Relaxed structures from a DFT study of interstitial H in amorphous Ga2O3

They can include metastable forms and reference structures, such as a clean host or a free molecule. Learned potentials proposed many of the starting structures, and made any amorphous part.

A periodic cell (72 Ga, 1 H and 108 O atoms, charge +1), relaxed in r2SCAN:
181
Lattice="12.7443 0 0 0 12.7443 0 0 0 12.7443" pbc="T T T"
O 3.355 11.19 0.206
Ga 7.754 12.175 0.386
O 4.26 3.757 0.461
O 0.793 12.327 0.521
Ga 6.05 4.561 0.596
O 0.527 2.359 0.684
O 10.767 4.038 0.719
Ga 8.01 7.222 0.73
O 9.756 7.858 0.682
O 8.846 10.634 0.65
Ga 1.625 10.685 0.667
O 7.829 5.427 0.753
O 6.104 11.404 0.778
Ga 11.683 12.321 0.761
O 5.183 6.253 0.889
O 1.653 5.271 0.986
Ga 1.814 1.181 1.144
Ga 8.744 3.781 1.076
Ga 5.899 9.622 1.201
O 12.625 7.563 1.291
O 6.912 3.152 1.419
Ga 11.765 2.717 1.56
O 11.452 10.688 1.627
Ga 4.378 11.919 1.641
O 8.069 0.655 1.698
O 10.966 0.997 1.726
Ga 2.966 4.144 1.702
O 6.971 8.316 1.847
Ga 10.908 7.357 1.973
O 3.108 7.653 2.036
Ga 1.432 6.827 2.058
O 5.072 0.727 2.272
O 1.453 9.872 2.324
Ga 9.654 10.394 2.346
O 2.571 2.522 2.39
Ga 6.659 1.706 2.526
O 4.582 10.236 2.464
O 2.627 12.718 2.52
O 9.333 3.112 2.683
Ga 4.712 6.617 2.693
Ga 9.375 1.136 3.011
Ga 3.114 9.259 2.991
O 3.499 5.225 3.135
O 10.671 8.851 3.112
Ga 12.448 9.955 3.127
O 12.066 3.633 3.172
O 10.502 6.143 3.187
O 6.179 5.418 3.297
Ga 3.868 1.644 3.364
Ga 10.374 4.395 3.526
O 8.075 10.166 3.525
H 6.965 5.944 3.565
O 9.931 11.95 3.581
O 5.412 2.624 3.82
O 1.024 6.519 3.859
O 5.27 7.93 3.902
Ga 7.045 8.615 3.863
O 0.007 11.597 3.899
O 7.691 1.327 4.057
Ga 1.645 12.526 4.123
O 8.229 7.263 4.169
O 10.469 1.558 4.543
Ga 0.349 2.914 4.493
Ga 11.53 0.05 4.608
O 0.424 1.117 4.572
Ga 5.766 4.179 4.644
Ga 2.41 5.488 4.713
Ga 9.869 7.889 4.694
O 2.961 9.017 4.74
O 12.686 9.152 4.847
O 1.93 3.712 4.918
O 3.124 1.32 5.026
Ga 8.993 11.054 4.955
O 9.531 4.247 5.177
Ga 0.121 7.273 5.389
O 2.588 11.578 5.356
O 9.939 9.599 5.525
Ga 6.908 0.817 5.588
O 3.372 6.681 5.741
Ga 4.517 8.249 5.693
O 11.073 6.937 5.789
O 6.399 9.346 5.794
O 5.443 12.372 5.848
O 4.342 4.251 5.859
Ga 10.327 2.765 5.966
O 12.092 3.35 5.999
O 6.793 4.847 6.006
Ga 2.009 9.891 6.096
O 7.965 12.047 6.083
Ga 3.121 2.882 6.203
Ga 8.484 5.412 6.203
O 10.963 11.901 6.207
Ga 11.664 10.074 6.267
Ga 3.695 0.037 6.368
O 1.017 5.732 6.431
Ga 6.519 10.997 6.653
O 8.61 7.214 6.764
O 1.102 8.17 6.816
O 5.638 7.183 6.888
O 7.009 1.996 6.985
O 3.548 9.33 7.134
O 0.571 10.728 7.066
Ga 0.394 4.204 7.233
Ga 5.161 5.403 7.151
O 4.087 1.695 7.32
Ga 2.388 6.808 7.334
Ga 7.142 8.246 7.302
O 9.884 1.747 7.37
O 2.008 3.336 7.679
O 9.568 5.051 7.721
Ga 10.311 6.977 7.688
O 11.213 8.871 7.683
Ga 10.726 0.003 7.872
O 8.15 9.963 7.857
O 2.85 12.018 7.961
O 3.597 5.682 8.243
O 12.445 0.687 8.265
Ga 8.233 1.493 8.331
Ga 5.496 2.296 8.302
O 5.698 10.915 8.31
Ga 0.977 12.015 8.336
Ga 0.094 8.145 8.441
O 5.766 4.146 8.469
Ga 3.889 10.527 8.499
O 11.958 6.494 8.559
O 12.293 3.8 8.792
Ga 9.803 9.694 8.845
O 9.224 0.062 9.034
O 11.096 11.107 9.046
O 1.908 7.352 9.129
O 6.454 0.987 9.212
O 6.676 8.354 9.195
Ga 8.927 4.493 9.331
O 9.584 7.808 9.297
Ga 2.538 3.177 9.461
Ga 7.086 10.171 9.527
Ga 12.447 2.097 9.576
O 8.182 2.84 9.631
O 7.61 5.687 9.844
O 0.417 9.311 9.79
O 1.473 1.78 10.047
O 4.186 2.62 10.042
Ga 11.923 5.318 9.994
Ga 3.146 6.164 10.002
Ga 5.992 4.873 10.135
Ga 7.982 7.442 10.124
O 3.512 9.663 10.105
O 1.001 11.831 10.235
O 8.799 10.193 10.424
Ga 5.668 0.042 10.52
O 3.903 12.241 10.49
O 10.956 1.835 10.648
O 2.249 4.65 10.614
O 10.208 4.892 10.554
Ga 2.004 8.708 10.584
Ga 12.125 10.743 10.591
O 4.901 6.211 10.733
Ga 9.897 0.239 10.767
Ga 2.28 0.314 10.912
O 6.153 11.034 10.91
O 12.493 3.942 11.285
Ga 7.468 2.215 11.373
O 0.01 6.533 11.365
Ga 4.404 10.538 11.498
O 8.252 0.353 11.587
O 6.258 3.791 11.575
O 2.745 7.262 11.587
O 11.182 9.297 11.584
Ga 10.666 3.444 11.686
O 11.147 12.007 11.729
O 7.866 8.094 11.834
O 5.877 1.26 11.926
Ga 4.409 2.426 11.91
Ga 1.01 5.031 12.01
Ga 9.355 9.38 12.045
O 8.917 2.909 12.221
Ga 12.455 8.142 12.228
O 1.139 9.394 12.201
Ga 4.458 7.243 12.257
O 2.962 1.261 12.395
O 4.986 8.979 12.467

A periodic cell (72 Ga, 1 H and 108 O atoms, charge +1), relaxed in HSE06:
181
Lattice="12.7443 0 0 0 12.7443 0 0 0 12.7443" pbc="T T T"
O 3.363 11.189 0.211
O 4.262 3.757 0.45
Ga 7.761 12.173 0.398
O 0.795 12.315 0.53
Ga 6.051 4.557 0.59
O 0.512 2.332 0.714
O 10.76 4.015 0.731
Ga 8.015 7.216 0.728
O 9.753 7.859 0.692
O 8.854 10.634 0.651
Ga 1.633 10.682 0.665
O 7.825 5.423 0.766
O 6.11 11.397 0.774
Ga 11.689 12.32 0.764
O 5.173 6.248 0.883
O 1.66 5.273 0.976
Ga 1.816 1.175 1.147
Ga 8.739 3.774 1.078
Ga 5.891 9.617 1.187
O 12.621 7.551 1.287
O 6.908 3.149 1.42
Ga 11.755 2.702 1.579
O 11.453 10.695 1.64
Ga 4.388 11.914 1.643
O 8.062 0.648 1.714
O 10.955 0.987 1.728
Ga 2.971 4.146 1.692
O 6.967 8.315 1.829
Ga 10.908 7.356 1.975
O 3.095 7.649 2.048
Ga 1.426 6.819 2.059
O 5.077 0.712 2.295
O 1.455 9.873 2.322
Ga 9.66 10.39 2.345
O 2.591 2.523 2.375
O 4.578 10.227 2.449
Ga 6.656 1.707 2.532
O 2.627 12.724 2.525
O 9.326 3.113 2.688
Ga 4.703 6.616 2.687
Ga 9.37 1.133 3.018
Ga 3.112 9.257 2.989
O 3.486 5.23 3.126
O 10.677 8.851 3.11
Ga 12.452 9.961 3.131
O 12.052 3.619 3.189
O 10.498 6.134 3.175
O 6.169 5.428 3.308
Ga 3.87 1.646 3.364
Ga 10.367 4.394 3.53
O 8.08 10.152 3.516
H 6.952 5.953 3.572
O 9.926 11.941 3.588
O 5.408 2.638 3.806
Ga 7.045 8.606 3.841
O 1.017 6.52 3.859
O 5.27 7.932 3.889
O 0.009 11.598 3.905
O 7.683 1.327 4.064
Ga 1.642 12.528 4.121
O 8.232 7.272 4.166
O 10.468 1.546 4.545
Ga 0.348 2.91 4.502
Ga 11.528 0.041 4.612
O 0.421 1.116 4.56
Ga 5.769 4.179 4.644
Ga 2.403 5.491 4.705
Ga 9.869 7.897 4.692
O 2.98 9.047 4.742
O 12.68 9.153 4.846
O 1.924 3.719 4.925
Ga 8.985 11.037 4.945
O 3.132 1.334 5.028
O 9.55 4.242 5.191
Ga 0.119 7.277 5.39
O 2.578 11.597 5.367
O 9.944 9.601 5.521
Ga 6.917 0.801 5.595
O 3.353 6.694 5.726
Ga 4.519 8.246 5.683
O 11.071 6.945 5.784
O 6.392 9.338 5.793
O 4.344 4.261 5.853
O 5.442 12.373 5.856
Ga 10.338 2.751 5.965
O 12.103 3.328 6.016
O 6.801 4.829 6.008
Ga 2.019 9.9 6.102
O 7.954 12.021 6.07
Ga 3.128 2.892 6.204
Ga 8.488 5.396 6.216
O 10.981 11.899 6.216
Ga 11.669 10.071 6.269
Ga 3.696 0.047 6.368
O 1.01 5.735 6.437
Ga 6.505 10.986 6.646
O 8.606 7.2 6.761
O 1.095 8.172 6.813
O 5.638 7.175 6.868
O 7.016 1.97 6.995
Ga 5.16 5.402 7.149
O 3.547 9.329 7.133
O 0.579 10.721 7.075
Ga 0.405 4.2 7.234
O 4.095 1.703 7.316
Ga 2.382 6.814 7.323
Ga 7.141 8.238 7.291
O 9.883 1.734 7.363
O 2.02 3.343 7.681
O 9.565 5.056 7.733
Ga 10.312 6.977 7.682
O 11.213 8.872 7.679
O 8.143 9.954 7.856
Ga 10.729 12.74 7.879
O 2.854 12.017 7.96
O 3.601 5.704 8.23
O 12.444 0.678 8.278
Ga 8.245 1.497 8.342
Ga 5.506 2.294 8.298
O 5.695 10.906 8.303
Ga 0.982 12.013 8.336
Ga 0.091 8.149 8.441
O 5.755 4.145 8.47
Ga 3.888 10.524 8.494
O 11.954 6.502 8.565
O 12.316 3.804 8.801
Ga 9.791 9.688 8.839
O 11.083 11.095 9.044
O 9.244 0.083 9.055
O 1.913 7.365 9.119
O 6.456 0.997 9.225
O 6.681 8.345 9.182
Ga 8.93 4.499 9.342
O 9.581 7.807 9.284
Ga 2.535 3.182 9.466
Ga 7.077 10.16 9.52
Ga 12.447 2.098 9.572
O 8.184 2.847 9.631
O 7.612 5.688 9.848
O 0.406 9.303 9.802
O 1.47 1.785 10.045
O 4.178 2.627 10.049
Ga 11.926 5.324 9.995
Ga 3.15 6.174 9.986
Ga 5.995 4.872 10.133
Ga 7.986 7.443 10.115
O 3.497 9.682 10.104
O 0.996 11.834 10.231
O 8.784 10.17 10.419
Ga 5.663 0.047 10.521
O 3.9 12.252 10.499
O 2.248 4.666 10.599
O 10.217 4.891 10.554
Ga 2.001 8.71 10.579
Ga 12.113 10.746 10.584
O 10.97 1.85 10.66
O 4.901 6.207 10.723
Ga 9.903 0.267 10.789
Ga 2.276 0.319 10.904
O 6.14 11.037 10.893
O 12.497 3.972 11.3
Ga 7.465 2.223 11.375
O 0.017 6.553 11.357
Ga 4.399 10.543 11.492
O 8.259 0.363 11.607
O 6.265 3.799 11.572
O 2.757 7.266 11.57
O 11.181 9.307 11.598
Ga 10.675 3.456 11.695
O 11.153 12.019 11.729
O 7.884 8.076 11.829
O 5.874 1.269 11.918
Ga 4.399 2.421 11.908
Ga 1.021 5.063 11.996
Ga 9.351 9.377 12.045
O 8.915 2.922 12.215
Ga 4.465 7.239 12.242
Ga 12.458 8.153 12.229
O 1.149 9.388 12.205
O 2.948 1.263 12.39
O 4.984 8.977 12.454

A periodic cell (72 Ga and 108 O atoms), relaxed in r2SCAN:
180
Lattice="12.7443 0 0 0 12.7443 0 0 0 12.7443" pbc="T T T"
O 3.398 11.176 0.22
Ga 7.786 12.104 0.288
O 4.289 3.788 0.541
O 0.842 12.344 0.523
O 10.746 3.95 0.615
O 8.864 10.562 0.646
O 0.676 2.432 0.739
Ga 8.04 7.123 0.724
O 9.782 7.79 0.67
Ga 1.657 10.688 0.662
O 6.162 11.335 0.809
Ga 11.726 12.296 0.758
O 1.595 5.233 0.921
O 7.787 5.339 0.851
O 5.168 6.333 0.912
Ga 8.695 3.667 0.995
Ga 5.979 4.586 1.141
Ga 1.918 1.173 1.157
Ga 5.944 9.547 1.222
O 12.686 7.543 1.294
O 6.898 3.003 1.412
Ga 11.819 2.716 1.477
O 8.179 0.555 1.612
O 11.472 10.667 1.624
Ga 4.445 11.866 1.649
O 11.056 0.99 1.709
Ga 2.874 4.097 1.676
O 7.045 8.245 1.865
Ga 10.969 7.339 1.957
O 3.09 7.71 2.034
Ga 1.492 6.739 2.103
O 5.135 0.667 2.312
O 1.467 9.929 2.339
Ga 9.663 10.374 2.342
O 2.697 2.48 2.449
Ga 6.774 1.526 2.465
O 4.628 10.184 2.482
O 2.684 12.696 2.545
O 9.342 3.047 2.598
Ga 4.606 6.567 2.721
Ga 9.453 1.095 2.959
O 5.736 5.042 3.016
O 3.112 5.37 3.039
Ga 3.104 9.284 3.002
O 12.064 3.627 3.104
O 10.509 6.101 3.104
O 10.697 8.834 3.107
Ga 12.469 9.999 3.137
Ga 3.96 1.572 3.437
Ga 10.344 4.367 3.423
O 8.102 10.027 3.549
O 9.925 11.918 3.568
Ga 7.088 8.427 3.832
O 0.004 11.673 3.843
O 0.924 6.586 3.896
O 7.785 1.181 3.988
O 5.322 7.79 3.952
Ga 1.649 12.572 4.132
O 5.552 2.327 4.187
O 8.332 7.159 4.336
O 10.491 1.59 4.507
Ga 0.297 2.929 4.472
Ga 11.544 0.087 4.63
O 0.425 1.144 4.645
Ga 5.757 4.117 4.588
Ga 9.919 8.017 4.709
Ga 2.289 5.517 4.762
O 3.009 9.058 4.76
O 1.872 3.721 4.939
O 12.682 9.235 4.874
Ga 8.912 11.082 4.929
O 3.066 1.311 5.038
O 9.458 4.293 5.057
Ga 0.088 7.34 5.407
O 2.536 11.589 5.378
Ga 6.742 0.929 5.455
O 9.948 9.693 5.537
O 3.337 6.702 5.733
Ga 4.529 8.257 5.71
O 4.315 4.255 5.809
O 11.048 7.005 5.796
O 6.336 9.364 5.847
O 5.356 12.386 5.785
Ga 10.263 2.857 5.9
O 12.031 3.436 5.945
O 6.759 4.935 5.884
Ga 8.427 5.661 5.909
O 7.869 12.087 6.014
Ga 2.008 9.908 6.125
Ga 3.104 2.894 6.192
O 10.996 11.961 6.22
Ga 11.662 10.143 6.306
Ga 3.644 0.051 6.391
O 0.996 5.755 6.444
Ga 6.445 11.061 6.616
O 8.554 7.322 6.843
O 1.09 8.196 6.822
O 5.597 7.199 6.942
O 6.935 1.946 6.976
Ga 5.16 5.396 7.11
O 0.567 10.75 7.118
Ga 0.379 4.198 7.197
O 3.532 9.365 7.173
O 4.077 1.711 7.319
O 9.88 1.804 7.295
Ga 2.383 6.818 7.341
Ga 7.081 8.311 7.349
O 9.527 5.13 7.559
O 1.98 3.319 7.666
Ga 10.251 6.987 7.694
O 11.2 8.931 7.707
Ga 10.736 0.097 7.841
O 8.159 10.026 7.904
O 2.832 12.052 7.984
Ga 8.241 1.528 8.24
O 3.575 5.654 8.222
O 12.453 0.73 8.269
Ga 5.468 2.316 8.334
O 5.692 11.008 8.315
O 5.765 4.162 8.443
Ga 0.071 8.164 8.443
Ga 0.964 12.05 8.375
O 11.924 6.528 8.546
Ga 3.887 10.574 8.529
O 12.267 3.814 8.748
O 9.204 0.079 8.937
Ga 9.803 9.724 8.874
O 1.9 7.344 9.125
O 11.074 11.17 9.135
Ga 8.915 4.546 9.167
O 6.652 8.418 9.235
O 9.579 7.827 9.331
O 6.49 1.118 9.36
Ga 2.547 3.162 9.441
O 8.25 2.882 9.509
Ga 7.111 10.23 9.531
Ga 12.453 2.141 9.601
O 7.604 5.693 9.821
O 0.442 9.322 9.785
O 4.173 2.565 10.019
Ga 11.897 5.319 9.955
Ga 3.151 6.144 9.988
O 1.473 1.787 10.056
Ga 7.956 7.448 10.112
O 3.542 9.65 10.111
Ga 6.012 4.84 10.152
O 1.016 11.852 10.266
Ga 5.626 0.049 10.538
O 10.18 4.87 10.459
O 8.815 10.197 10.477
O 3.887 12.208 10.473
O 10.941 1.77 10.602
O 2.243 4.63 10.594
Ga 2.028 8.703 10.568
Ga 12.159 10.729 10.623
Ga 9.92 0.126 10.681
O 4.907 6.192 10.706
Ga 2.31 0.351 10.935
O 6.163 11.052 10.92
Ga 7.426 2.154 11.206
O 12.455 3.875 11.215
O 12.737 6.486 11.347
O 8.279 0.281 11.501
O 6.194 3.64 11.49
Ga 4.434 10.506 11.511
Ga 10.581 3.394 11.578
O 2.764 7.261 11.565
O 11.22 9.255 11.599
O 11.172 11.98 11.749
Ga 4.558 2.511 11.919
O 7.879 8.03 11.851
O 5.887 1.167 11.996
Ga 0.969 4.958 11.966
O 8.85 2.864 12.116
Ga 9.388 9.303 12.057
Ga 4.482 7.22 12.23
Ga 12.505 8.103 12.237
O 1.161 9.4 12.193
O 3.034 1.299 12.394
O 5.03 8.959 12.465

A periodic cell (72 Ga, 1 H and 108 O atoms, charge -1), relaxed in r2SCAN:
181
Lattice="12.7443 0 0 0 12.7443 0 0 0 12.7443" pbc="T T T"
O 10.495 7.891 0.207
O 3.353 11.14 0.197
Ga 7.786 12.096 0.351
O 4.24 3.739 0.549
O 0.83 12.343 0.465
O 8.879 10.538 0.617
Ga 1.596 10.66 0.613
O 7.686 5.277 0.673
Ga 11.711 12.352 0.705
O 0.603 2.395 0.76
O 10.751 4.041 0.757
O 6.132 11.338 0.779
O 5.113 6.301 0.866
Ga 7.969 7.074 0.887
Ga 5.947 4.532 1.026
O 1.614 5.259 0.969
Ga 1.869 1.164 1.149
Ga 8.684 3.716 1.075
Ga 5.875 9.563 1.19
O 6.893 2.937 1.354
O 12.718 7.557 1.392
O 10.984 1.037 1.626
Ga 11.805 2.75 1.578
O 11.475 10.713 1.572
Ga 4.381 11.855 1.627
O 8.168 0.532 1.694
Ga 2.851 4.089 1.708
Ga 10.9 7.292 1.876
O 6.885 8.266 1.905
H 9.06 7.037 1.977
Ga 1.446 6.761 2.149
O 3.087 7.658 2.078
O 5.123 0.631 2.261
O 1.463 9.93 2.308
Ga 9.65 10.412 2.327
O 2.633 2.46 2.437
Ga 6.745 1.54 2.531
O 4.579 10.186 2.472
O 2.646 12.69 2.535
O 9.272 3.161 2.717
Ga 4.618 6.544 2.696
O 5.825 5.071 2.93
Ga 9.481 1.129 3.021
O 10.607 8.843 2.986
Ga 3.074 9.262 2.996
O 3.212 5.255 3.127
Ga 12.459 10.014 3.079
O 12.057 3.656 3.203
O 10.695 6.189 3.298
Ga 3.929 1.541 3.357
O 8.05 10.091 3.536
Ga 10.355 4.41 3.569
O 9.933 11.881 3.569
O 0.019 11.695 3.812
Ga 7.007 8.552 3.87
O 7.788 1.185 4.045
O 5.503 2.365 4
O 0.987 6.511 3.95
O 5.299 7.748 3.979
Ga 1.66 12.581 4.186
O 8.28 7.249 4.344
O 10.665 1.607 4.393
Ga 5.595 4.117 4.47
Ga 0.027 2.789 4.645
Ga 10.021 7.914 4.575
Ga 11.547 0.06 4.68
O 2.959 8.982 4.746
Ga 2.303 5.39 4.805
O 12.587 9.173 4.79
Ga 8.96 11.035 4.938
O 0.459 1.058 4.981
O 3.097 1.237 4.984
O 1.684 3.626 5.026
O 9.38 4.475 5.167
O 2.623 11.52 5.325
Ga 0.087 7.286 5.394
O 9.921 9.572 5.497
Ga 6.881 0.828 5.557
Ga 8.139 5.824 5.58
Ga 4.511 8.199 5.701
O 4.184 4.185 5.752
O 6.579 4.95 5.774
O 3.365 6.633 5.758
O 11.04 6.966 5.846
O 6.368 9.289 5.804
O 5.443 12.336 5.845
O 11.908 3.564 6.093
Ga 1.997 9.883 6.092
O 7.939 12.015 6.091
Ga 2.998 2.797 6.159
O 10.879 11.903 6.204
Ga 11.609 10.086 6.28
Ga 3.701 12.732 6.359
O 1.02 5.764 6.483
Ga 10.129 3.474 6.568
Ga 6.509 10.951 6.651
O 1.045 8.209 6.791
O 6.952 2.016 6.947
O 8.463 7.021 6.965
O 5.575 7.179 6.982
O 0.532 10.801 6.959
Ga 5.057 5.37 7.058
O 3.485 9.258 7.161
O 4.032 1.659 7.276
O 9.789 1.849 7.312
Ga 0.428 4.222 7.252
Ga 2.378 6.869 7.335
Ga 7.089 8.199 7.427
O 1.977 3.28 7.701
Ga 10.235 6.877 7.681
O 11.171 8.897 7.701
Ga 10.686 0.076 7.833
O 9.719 4.847 7.794
O 8.105 9.896 7.884
O 2.829 11.97 7.935
O 12.421 0.733 8.233
O 3.533 5.643 8.21
Ga 8.167 1.51 8.306
Ga 5.431 2.289 8.265
O 5.657 10.82 8.297
Ga 0.949 12.029 8.288
O 5.72 4.143 8.406
Ga 0.046 8.165 8.442
Ga 3.841 10.474 8.51
O 11.916 6.514 8.557
O 12.324 3.835 8.829
Ga 9.812 9.666 8.891
O 9.208 0.123 9.013
O 11.061 11.176 8.971
O 6.387 0.932 9.121
O 1.867 7.335 9.121
O 9.555 7.749 9.301
O 6.673 8.305 9.337
Ga 8.916 4.447 9.386
Ga 2.523 3.193 9.478
Ga 12.446 2.114 9.565
O 0.561 9.476 9.584
Ga 7.063 10.133 9.554
O 8.12 2.813 9.651
O 7.599 5.635 9.873
O 4.158 2.569 10.008
Ga 11.899 5.362 10.019
Ga 3.143 6.169 9.965
O 1.448 1.821 10.093
Ga 5.971 4.81 10.126
O 3.484 9.623 10.12
Ga 8.006 7.378 10.231
O 0.985 11.927 10.192
O 8.763 10.134 10.436
Ga 5.626 0.043 10.482
Ga 12.158 10.822 10.476
O 3.867 12.216 10.469
O 10.952 1.891 10.632
O 2.263 4.664 10.621
O 10.189 4.919 10.603
Ga 1.929 8.691 10.592
O 4.897 6.196 10.669
Ga 9.893 0.297 10.752
Ga 2.289 0.358 10.92
O 6.132 11.044 10.893
O 11.225 9.386 11.205
O 12.489 4.015 11.334
O 0.03 6.62 11.303
Ga 7.427 2.212 11.43
O 6.14 3.68 11.544
Ga 4.396 10.514 11.477
O 8.25 0.329 11.577
O 2.74 7.258 11.561
Ga 10.68 3.478 11.722
O 11.161 12.066 11.683
O 5.86 1.187 11.918
Ga 4.497 2.496 11.904
Ga 1.021 5.146 11.984
O 8.048 7.956 11.989
Ga 9.494 9.318 12.003
O 8.931 2.881 12.211
Ga 4.465 7.219 12.199
O 1.024 9.393 12.162
Ga 12.246 8.154 12.279
O 3.007 1.286 12.394
O 5.019 8.958 12.412

A periodic cell (72 Ga, 1 H and 108 O atoms, charge -1), relaxed in HSE06:
181
Lattice="12.7443 0 0 0 12.7443 0 0 0 12.7443" pbc="T T T"
O 10.496 7.877 0.214
O 3.358 11.142 0.2
Ga 7.789 12.099 0.366
O 4.254 3.742 0.543
O 0.826 12.322 0.475
O 8.885 10.54 0.623
Ga 1.601 10.652 0.615
O 7.682 5.276 0.675
Ga 11.712 12.345 0.711
O 0.553 2.344 0.763
O 10.738 4.009 0.762
O 6.137 11.328 0.778
O 5.09 6.3 0.86
Ga 7.983 7.068 0.876
Ga 5.948 4.544 1.046
O 1.628 5.262 0.958
Ga 1.856 1.162 1.141
Ga 8.672 3.704 1.065
Ga 5.865 9.555 1.181
O 6.883 2.945 1.354
O 12.72 7.545 1.392
O 10.955 1.007 1.637
Ga 11.773 2.713 1.592
O 11.476 10.711 1.589
Ga 4.394 11.849 1.618
O 8.135 0.536 1.711
Ga 2.871 4.102 1.698
Ga 10.909 7.288 1.88
O 6.873 8.254 1.883
H 9.042 7.053 2
Ga 1.446 6.755 2.147
O 3.075 7.664 2.097
O 5.101 0.623 2.269
O 1.464 9.938 2.316
Ga 9.656 10.398 2.328
O 2.618 2.474 2.408
Ga 6.707 1.558 2.536
O 4.571 10.182 2.456
O 2.624 12.712 2.546
O 9.253 3.157 2.711
Ga 4.611 6.559 2.687
O 5.825 5.101 2.93
Ga 9.44 1.118 3.03
O 10.606 8.831 2.987
Ga 3.07 9.268 3.002
O 3.214 5.264 3.12
Ga 12.463 10.025 3.089
O 12.032 3.626 3.21
Ga 3.893 1.546 3.342
O 10.68 6.169 3.277
O 8.047 10.054 3.531
Ga 10.34 4.396 3.56
O 9.904 11.859 3.569
Ga 7.014 8.516 3.839
O 0.002 11.694 3.837
O 5.455 2.414 3.932
O 0.985 6.513 3.949
O 5.3 7.756 3.971
O 7.736 1.188 4.051
Ga 1.64 12.587 4.183
O 10.599 1.583 4.405
O 8.286 7.24 4.356
Ga 5.593 4.136 4.459
Ga 0.068 2.824 4.645
Ga 10.021 7.917 4.577
Ga 11.525 0.073 4.678
Ga 2.31 5.411 4.799
O 2.988 9.026 4.755
O 12.58 9.172 4.788
O 0.439 1.081 4.929
Ga 8.943 11.001 4.924
O 3.097 1.261 4.992
O 1.709 3.649 5.024
O 9.397 4.469 5.172
O 2.601 11.551 5.339
Ga 0.092 7.295 5.395
O 9.928 9.57 5.497
Ga 6.899 0.791 5.582
Ga 8.152 5.81 5.585
O 3.349 6.663 5.743
Ga 4.523 8.205 5.7
O 4.195 4.21 5.751
O 6.596 4.932 5.768
O 11.046 6.97 5.836
O 6.357 9.276 5.824
O 5.439 12.33 5.862
O 11.932 3.55 6.103
Ga 2.016 9.899 6.107
O 7.929 11.976 6.081
Ga 3.022 2.817 6.163
O 10.901 11.905 6.212
Ga 11.618 10.089 6.278
Ga 3.699 0.004 6.357
O 1.022 5.769 6.487
Ga 10.15 3.467 6.565
Ga 6.492 10.934 6.657
O 1.049 8.213 6.786
O 6.961 1.978 6.965
O 8.47 7.011 6.965
O 5.584 7.163 6.966
O 0.543 10.79 6.979
Ga 5.075 5.362 7.063
O 3.494 9.271 7.167
O 4.05 1.671 7.272
O 9.803 1.851 7.318
Ga 0.442 4.229 7.26
Ga 2.381 6.873 7.327
Ga 7.092 8.188 7.419
O 1.992 3.288 7.699
Ga 10.248 6.876 7.673
O 11.176 8.896 7.692
Ga 10.694 0.068 7.839
O 9.737 4.843 7.79
O 8.102 9.885 7.887
O 2.835 11.977 7.936
O 12.423 0.724 8.246
O 3.545 5.659 8.196
Ga 8.188 1.519 8.317
Ga 5.44 2.281 8.28
O 5.66 10.821 8.308
Ga 0.958 12.028 8.292
O 5.721 4.136 8.409
Ga 0.05 8.171 8.434
Ga 3.844 10.483 8.516
O 11.922 6.52 8.56
O 12.349 3.839 8.839
Ga 9.802 9.661 8.877
O 9.232 0.142 9.03
O 11.05 11.16 8.971
O 1.881 7.345 9.109
O 6.4 0.952 9.16
O 9.566 7.749 9.289
O 6.683 8.293 9.327
Ga 8.93 4.454 9.38
Ga 2.521 3.192 9.48
Ga 12.447 2.115 9.563
O 8.136 2.825 9.645
O 0.54 9.456 9.608
Ga 7.06 10.119 9.556
O 7.612 5.637 9.867
Ga 3.152 6.172 9.947
O 4.149 2.564 10.01
Ga 11.907 5.37 10.023
O 1.446 1.819 10.084
Ga 5.987 4.814 10.12
O 3.467 9.639 10.122
Ga 8.022 7.38 10.22
O 0.986 11.921 10.19
O 8.758 10.106 10.433
Ga 5.626 0.039 10.494
Ga 12.146 10.825 10.473
O 3.868 12.22 10.475
O 10.964 1.907 10.641
O 2.264 4.674 10.604
O 10.2 4.919 10.596
Ga 1.926 8.685 10.594
O 4.902 6.19 10.658
Ga 9.898 0.323 10.772
Ga 2.291 0.362 10.912
O 6.122 11.037 10.886
O 12.492 4.046 11.346
O 0.039 6.638 11.298
O 11.232 9.411 11.255
Ga 7.423 2.213 11.416
O 6.141 3.667 11.517
O 2.752 7.252 11.542
Ga 4.39 10.513 11.475
O 8.257 0.332 11.595
Ga 10.686 3.488 11.724
O 11.167 12.084 11.683
O 5.859 1.187 11.922
Ga 4.503 2.495 11.901
Ga 1.035 5.17 11.972
O 8.065 7.945 11.981
Ga 9.495 9.316 12.008
O 8.924 2.886 12.196
Ga 4.472 7.214 12.182
O 1.045 9.371 12.179
Ga 12.248 8.157 12.289
O 2.993 1.292 12.387
O 5.012 8.954 12.405
